Relaxed crystal structures

ZnO (Fm-3m), relaxed in B3LYP:
{"group": "Fm-3m", "cell": {"a": 4.321}, "sites": [["Zn", "4a", 0, 0, 0], ["O", "4b", 0.5, 0.5, 0.5]]}

CdZn2O3 (Cc), relaxed in B3LYP:
{"group": "Cc", "cell": {"a": 5.837, "b": 10.186, "c": 5.801, "beta": 108.78}, "sites": [["Cd", "4a", 0, 0.0874, 0], ["Zn", "4a", -0.0002, 0.4175, 0.0048], ["Zn", "4a", 0.0018, 0.2552, 0.5056], ["O", "4a", 0.1002, 0.4187, 0.3702], ["O", "4a", 0.1386, 0.2658, 0.8725], ["O", "4a", 0.1418, 0.0975, 0.4001]]}

BaZnO2 (P3121), relaxed in B3LYP:
{"group": "P3_121", "cell": {"a": 5.951, "c": 6.815}, "sites": [["Ba", "3a", 0.3447, 0, "1/3"], ["Zn", "3b", 0.4168, 0, "5/6"], ["O", "6c", 0.1246, 0.7023, 0.9567]]}

MgZnO2 (P3m1), relaxed in B3LYP:
{"group": "P3m1", "cell": {"a": 3.281, "c": 5.194}, "sites": [["Mg", "1a", 0, 0, 0], ["Zn", "1b", "1/3", "2/3", 0.4946], ["O", "1a", 0, 0, 0.6168], ["O", "1b", "1/3", "2/3", 0.1091]]}

ZnO (P63mc), relaxed in B3LYP:
{"group": "P6_3mc", "cell": {"a": 3.276, "c": 5.276}, "sites": [["Zn", "2b", "1/3", "2/3", 0], ["O", "2b", "1/3", "2/3", 0.38]]}

Zn2HfO4 (C2/m), relaxed in B3LYP:
{"group": "C2/m", "cell": {"a": 11.282, "b": 3.281, "c": 5.219, "beta": 106.79}, "sites": [["Zn", "4i", 0.3364, 0, 0.4145], ["Hf", "2a", 0, 0, 0], ["O", "4i", 0.1473, 0, 0.3584], ["O", "4i", 0.4211, 0, 0.1465]]}

Zn2HfO4 (P4122), relaxed in B3LYP:
{"group": "P4_122", "cell": {"a": 6.244, "c": 8.713}, "sites": [["Zn", "4a", 0, 0.2214, 0], ["Hf", "4b", 0.5, 0.2302, 0], ["Zn", "4c", 0.2549, 0.2549, 0.375], ["O", "8d", 0.9899, 0.2555, 0.2436], ["O", "8d", 0.5202, 0.2607, 0.2388]]}

MgZn3O4 (Cm), relaxed in B3LYP:
{"group": "Cm", "cell": {"a": 11.926, "b": 3.28, "c": 5.664, "beta": 118.35}, "sites": [["Mg", "2a", 0, 0, 0], ["Zn", "2a", 0.2484, 0, 0.9114], ["Zn", "2a", 0.499, 0, 0.4963], ["Zn", "2a", 0.7479, 0, 0.4148], ["O", "2a", 0.0576, 0, 0.7249], ["O", "2a", 0.3073, 0, 0.3061], ["O", "2a", 0.557, 0, 0.2193], ["O", "2a", 0.8109, 0, 0.8096]]}
